Relaxed structures from a DFT study of the reaction N-AlCl2* + NH3 → N-AlCl(NH2)* + HCl (co-reactant's ligand exchange; following N-H* + AlCl3 → N-AlCl2* + HCl; the grafted Al is bonded to one N and two NH2 of the surface) on AlN(10-10), with one NH2 on each top Al and one H on each top N

They can include metastable forms and reference structures, such as a clean host or a free molecule. Learned potentials proposed many of the starting structures, and made any amorphous part.

A slab (Al49ClH37N61), relaxed in r2SCAN+rVV10 with the first 72 atoms held:
148
Lattice="10.556 0 0 -4.6852 8.7729 0 0 0 30" pbc="T T F"
H 1.182 0.505 6
H 3.919 1.971 6
H 6.657 3.428 6
H -1.161 4.895 6
H 1.577 6.352 6
H 4.315 7.818 6
H 2.739 0.37 6.476
H 5.476 1.83 6.475
H 8.215 3.294 6.476
H 0.396 4.754 6.475
H 3.135 6.218 6.476
H 5.872 7.679 6.476
N 1.778 0.233 6.77
N 4.515 1.695 6.77
N 7.253 3.156 6.771
N -0.566 4.62 6.77
N 2.173 6.081 6.771
N 4.91 7.544 6.77
H 8.093 1.277 7.665
H 0.274 2.738 7.665
H 3.012 4.201 7.665
H 5.75 5.662 7.665
H -2.068 7.125 7.665
H 0.67 8.586 7.665
Al 1.391 0.721 8.49
Al 4.128 2.183 8.49
Al 6.866 3.645 8.49
Al -0.952 5.107 8.49
Al 1.786 6.569 8.49
Al 4.524 8.031 8.49
N 8.298 0.921 8.607
N 0.48 2.384 8.607
N 3.218 3.846 8.607
N 5.956 5.308 8.607
N -1.863 6.77 8.607
N 0.875 8.232 8.607
N 3.023 0.95 9.423
N 5.761 2.412 9.423
N -2.057 3.875 9.423
N 0.681 5.337 9.423
N 3.418 6.799 9.423
N -4.4 8.261 9.423
Al 6.633 0.752 9.457
Al 9.371 2.214 9.457
Al 1.553 3.676 9.457
Al 4.29 5.138 9.457
Al 7.028 6.6 9.457
Al -0.79 8.062 9.457
Al 0.003 0.001 11.213
N 6.924 0.212 11.232
Al 2.741 1.463 11.213
N -0.894 1.674 11.232
Al 5.479 2.925 11.213
N 1.843 3.136 11.232
Al -2.339 4.387 11.213
N 4.581 4.598 11.232
Al 0.398 5.849 11.213
N -3.237 6.06 11.232
Al 3.136 7.311 11.213
N -0.499 7.522 11.232
Al 5.278 0.001 12.131
N 1.648 0.213 12.116
Al 8.016 1.463 12.131
N 4.386 1.676 12.116
Al 0.198 2.925 12.131
N 7.124 3.138 12.116
Al 2.936 4.387 12.131
N -0.694 4.6 12.116
Al 5.673 5.849 12.131
N 2.043 6.062 12.116
Al -2.145 7.311 12.131
N 4.781 7.524 12.116
Al 1.372 0.734 13.906
N 8.294 0.942 13.919
Al 4.109 2.192 13.91
N 0.476 2.407 13.917
Al 6.841 3.657 13.904
N 3.216 3.866 13.921
Al -0.972 5.116 13.908
N 5.95 5.333 13.917
Al 1.766 6.581 13.903
N -1.866 6.79 13.921
Al 4.504 8.042 13.909
N 0.87 8.254 13.92
Al 6.647 0.737 14.815
N 3.015 0.941 14.808
Al -1.168 2.194 14.818
N 5.756 2.41 14.809
Al 1.571 3.649 14.821
N 8.486 3.865 14.799
Al 4.309 5.116 14.822
N 0.682 5.329 14.805
Al -3.517 6.583 14.819
N 3.407 6.788 14.807
Al -0.778 8.041 14.818
N -4.403 8.258 14.804
Al 0.007 0.033 16.583
N 6.92 0.213 16.608
Al 2.752 1.481 16.6
N -0.88 1.682 16.603
Al 5.445 2.93 16.6
N 1.843 3.131 16.61
Al 8.179 4.409 16.569
N 4.594 4.608 16.614
Al 0.396 5.864 16.578
N 7.303 6.063 16.605
Al 3.118 7.33 16.58
N -0.487 7.517 16.613
N 1.672 0.174 17.44
N 7.131 3.11 17.438
N -0.705 4.586 17.378
N 4.778 7.535 17.399
Al 5.259 0.042 17.464
Al 8.048 1.433 17.534
N 4.376 1.694 17.472
Al 0.202 2.935 17.535
Al 2.975 4.322 17.53
Al 5.664 5.872 17.544
N 2.067 6.016 17.465
Al -2.122 7.263 17.544
H -0.904 4.917 18.327
H 4.545 7.88 18.341
H 1.607 0.477 18.424
H 6.98 3.365 18.42
H 1.906 6.345 18.42
N 8.376 0.86 19.242
N 0.443 2.777 19.324
N 3.339 3.696 19.269
N 5.754 5.674 19.339
N -1.826 6.758 19.274
N 0.626 8.732 19.321
Al 4.222 1.848 19.402
H 9.328 1.059 19.54
H 1.043 2.068 19.74
H 3.926 4.384 19.743
H -0.969 6.439 19.701
H 2.447 3.633 19.764
H -2.61 6.336 19.76
H 0.021 8.092 19.82
H 1.524 8.745 19.791
H 6.026 4.88 19.902
H 7.787 1.228 19.982
H -0.316 2.987 19.959
H 5.532 6.447 19.952
N 2.776 1.079 20.242
H 2.773 0.077 20.402
Cl 5.89 2.662 20.675
H 2.478 1.523 21.103

A slab (Al49ClH37N61), relaxed in r2SCAN+rVV10 with the first 72 atoms held:
148
Lattice="10.556 0 0 -4.6852 8.7729 0 0 0 30" pbc="T T F"
H 1.182 0.505 6
H 3.92 1.971 6
H 6.657 3.428 6
H -1.161 4.895 6
H 1.577 6.352 6
H 4.315 7.818 6
H 2.739 0.37 6.476
H 5.476 1.83 6.475
H 8.215 3.294 6.476
H 0.396 4.754 6.476
H 3.135 6.218 6.476
H 5.872 7.679 6.476
N 1.778 0.233 6.77
N 4.515 1.695 6.77
N 7.253 3.156 6.77
N -0.566 4.62 6.77
N 2.173 6.081 6.771
N 4.91 7.544 6.77
H 8.093 1.277 7.665
H 0.274 2.738 7.665
H 3.012 4.201 7.665
H 5.75 5.662 7.665
H -2.068 7.125 7.665
H 0.67 8.586 7.665
Al 1.391 0.721 8.49
Al 4.128 2.183 8.49
Al 6.866 3.645 8.49
Al -0.952 5.107 8.49
Al 1.786 6.569 8.49
Al 4.524 8.031 8.49
N 8.298 0.921 8.608
N 0.48 2.384 8.607
N 3.218 3.846 8.607
N 5.956 5.308 8.607
N -1.863 6.77 8.607
N 0.875 8.232 8.607
N 3.023 0.95 9.423
N 5.761 2.412 9.423
N -2.057 3.875 9.423
N 0.681 5.337 9.423
N 3.418 6.799 9.423
N -4.4 8.261 9.423
Al 6.633 0.752 9.457
Al 9.371 2.214 9.457
Al 1.553 3.676 9.457
Al 4.29 5.138 9.457
Al 7.028 6.6 9.457
Al -0.79 8.062 9.457
Al 0.003 0.001 11.213
N 6.924 0.212 11.232
Al 2.741 1.463 11.213
N -0.894 1.674 11.232
Al 5.479 2.925 11.213
N 1.844 3.136 11.232
Al -2.339 4.387 11.213
N 4.581 4.598 11.232
Al 0.398 5.849 11.213
N -3.237 6.06 11.232
Al 3.136 7.311 11.213
N -0.499 7.522 11.232
Al 5.278 0.001 12.131
N 1.648 0.214 12.116
Al 8.016 1.463 12.131
N 4.386 1.676 12.116
Al 0.198 2.925 12.131
N 7.124 3.138 12.116
Al 2.936 4.387 12.131
N -0.694 4.6 12.116
Al 5.673 5.849 12.131
N 2.043 6.062 12.116
Al -2.145 7.311 12.131
N 4.781 7.524 12.116
Al 1.372 0.735 13.905
N 8.295 0.942 13.92
Al 4.11 2.193 13.909
N 0.476 2.408 13.917
Al 6.844 3.656 13.908
N 3.214 3.866 13.92
Al -0.971 5.117 13.909
N 5.949 5.33 13.916
Al 1.765 6.58 13.905
N -1.868 6.789 13.918
Al 4.504 8.041 13.909
N 0.871 8.254 13.917
Al 6.648 0.735 14.814
N 3.015 0.944 14.806
Al -1.168 2.195 14.818
N 5.756 2.408 14.812
Al 1.569 3.652 14.821
N -2.066 3.867 14.807
Al 4.309 5.113 14.822
N 0.679 5.33 14.812
Al 7.039 6.578 14.817
N 3.407 6.787 14.808
Al -0.779 8.043 14.811
N -4.402 8.257 14.804
Al 0.003 0.035 16.579
N 6.92 0.207 16.605
Al 2.756 1.492 16.595
N -0.883 1.686 16.604
Al 5.445 2.925 16.605
N 1.839 3.136 16.61
Al 8.187 4.403 16.582
N 4.591 4.6 16.61
Al 0.392 5.868 16.588
N 7.304 6.053 16.603
Al 3.123 7.326 16.584
N -0.495 7.519 16.6
N 1.671 0.194 17.43
N 7.132 3.104 17.439
N -0.703 4.598 17.423
N 4.789 7.529 17.398
Al 5.258 0.033 17.459
Al 8.044 1.426 17.535
N 4.376 1.686 17.482
Al 0.2 2.933 17.54
Al 2.976 4.323 17.531
Al 5.66 5.858 17.543
N 2.068 6.017 17.469
Al -2.14 7.274 17.52
H 4.548 7.871 18.341
H 1.59 0.455 18.421
H 6.977 3.355 18.421
H -0.841 4.959 18.374
H 1.904 6.342 18.426
N 8.376 0.823 19.23
N 0.438 2.716 19.328
N 3.301 3.656 19.262
N 5.676 5.593 19.332
N -1.868 6.758 19.261
N 0.552 8.664 19.316
Al 4.212 1.817 19.415
H -2.526 6.039 19.549
H 9.307 1.073 19.55
H 2.386 3.574 19.715
H 0.01 7.873 19.662
H 0.92 1.937 19.759
H 3.856 4.343 19.775
H 1.429 8.676 19.824
H 5.936 4.775 19.867
H 5.733 6.398 19.941
H -2.025 7.513 19.922
H 7.753 1.132 19.968
H -0.28 3.038 19.964
N 2.846 1.074 20.415
Cl 5.917 2.608 20.636
H 3.151 0.316 21.016
H 2.384 1.726 21.039

A slab (Al49ClH37N61), relaxed in r2SCAN+rVV10 with the first 72 atoms held:
148
Lattice="10.556 0 0 -4.6852 8.7729 0 0 0 30" pbc="T T F"
H 1.182 0.505 6
H 3.919 1.971 6
H 6.657 3.428 6
H -1.161 4.895 6
H 1.577 6.352 6
H 4.315 7.818 6
H 2.739 0.37 6.476
H 5.476 1.83 6.475
H 8.215 3.294 6.476
H 0.396 4.754 6.475
H 3.135 6.218 6.476
H 5.872 7.679 6.476
N 1.778 0.233 6.77
N 4.515 1.695 6.77
N 7.253 3.156 6.771
N -0.566 4.62 6.77
N 2.173 6.081 6.771
N 4.91 7.544 6.77
H 8.093 1.277 7.665
H 0.274 2.738 7.665
H 3.012 4.201 7.665
H 5.75 5.662 7.665
H -2.068 7.125 7.665
H 0.67 8.586 7.665
Al 1.391 0.721 8.49
Al 4.128 2.183 8.49
Al 6.866 3.645 8.49
Al -0.952 5.107 8.49
Al 1.786 6.569 8.49
Al 4.524 8.031 8.49
N 8.298 0.921 8.607
N 0.48 2.384 8.607
N 3.218 3.846 8.607
N 5.956 5.308 8.607
N -1.863 6.77 8.607
N 0.875 8.232 8.607
N 3.023 0.95 9.423
N 5.761 2.412 9.423
N -2.057 3.875 9.423
N 0.681 5.337 9.423
N 3.418 6.799 9.423
N -4.4 8.261 9.423
Al 6.633 0.752 9.457
Al 9.371 2.214 9.457
Al 1.553 3.676 9.457
Al 4.29 5.138 9.457
Al 7.028 6.6 9.457
Al -0.79 8.062 9.457
Al 0.003 0.001 11.213
N 6.924 0.212 11.232
Al 2.741 1.463 11.213
N -0.894 1.674 11.232
Al 5.479 2.925 11.213
N 1.843 3.136 11.232
Al -2.339 4.387 11.213
N 4.581 4.598 11.232
Al 0.398 5.849 11.213
N -3.237 6.06 11.232
Al 3.136 7.311 11.213
N -0.499 7.522 11.232
Al 5.278 0.001 12.131
N 1.648 0.213 12.116
Al 8.016 1.463 12.131
N 4.386 1.676 12.116
Al 0.198 2.925 12.131
N 7.124 3.138 12.116
Al 2.936 4.387 12.131
N -0.694 4.6 12.116
Al 5.673 5.849 12.131
N 2.043 6.062 12.116
Al -2.145 7.311 12.131
N 4.781 7.524 12.116
Al 1.372 0.735 13.905
N 8.295 0.942 13.919
Al 4.11 2.193 13.909
N 0.476 2.408 13.917
Al 6.843 3.656 13.908
N 3.214 3.866 13.92
Al -0.971 5.117 13.909
N 5.949 5.33 13.916
Al 1.765 6.579 13.905
N -1.868 6.789 13.918
Al 4.504 8.041 13.909
N 0.871 8.254 13.917
Al 6.648 0.735 14.814
N 3.015 0.944 14.806
Al -1.168 2.195 14.818
N 5.756 2.408 14.811
Al 1.569 3.651 14.82
N 8.49 3.867 14.807
Al 4.309 5.113 14.821
N 0.679 5.33 14.812
Al 7.039 6.579 14.817
N 3.407 6.787 14.808
Al -0.779 8.043 14.811
N -4.402 8.257 14.803
Al 0.003 0.035 16.579
N 6.921 0.207 16.604
Al 2.756 1.492 16.595
N -0.883 1.687 16.604
Al 5.445 2.925 16.604
N 1.839 3.136 16.61
Al 8.187 4.404 16.582
N 4.591 4.6 16.61
Al 0.392 5.867 16.588
N 7.304 6.054 16.603
Al 3.123 7.326 16.584
N -0.495 7.519 16.6
N 1.671 0.194 17.43
N 7.132 3.104 17.438
N -0.704 4.597 17.422
N 4.789 7.53 17.398
Al 5.258 0.033 17.458
Al 8.045 1.427 17.534
N 4.376 1.686 17.481
Al 0.2 2.933 17.539
Al 2.976 4.323 17.532
Al 5.66 5.858 17.543
N 2.068 6.017 17.47
Al -2.14 7.274 17.52
H 4.549 7.87 18.341
H 1.591 0.455 18.421
H 6.977 3.355 18.42
H -0.841 4.959 18.373
H 1.903 6.34 18.426
N 8.375 0.83 19.231
N 0.44 2.716 19.327
N 3.301 3.654 19.262
N 5.675 5.592 19.332
N -1.867 6.757 19.261
N 0.555 8.667 19.315
Al 4.213 1.816 19.416
H 9.308 1.077 19.549
H -2.522 6.034 19.548
H 2.386 3.572 19.714
H 0.012 7.877 19.665
H 0.926 1.938 19.756
H 3.855 4.342 19.776
H 1.433 8.678 19.821
H 5.935 4.773 19.865
H 5.738 6.397 19.94
H -2.027 7.51 19.923
H 7.755 1.144 19.969
H -0.274 3.039 19.966
N 2.846 1.07 20.413
Cl 5.915 2.609 20.639
H 3.154 0.314 21.015
H 2.383 1.722 21.037
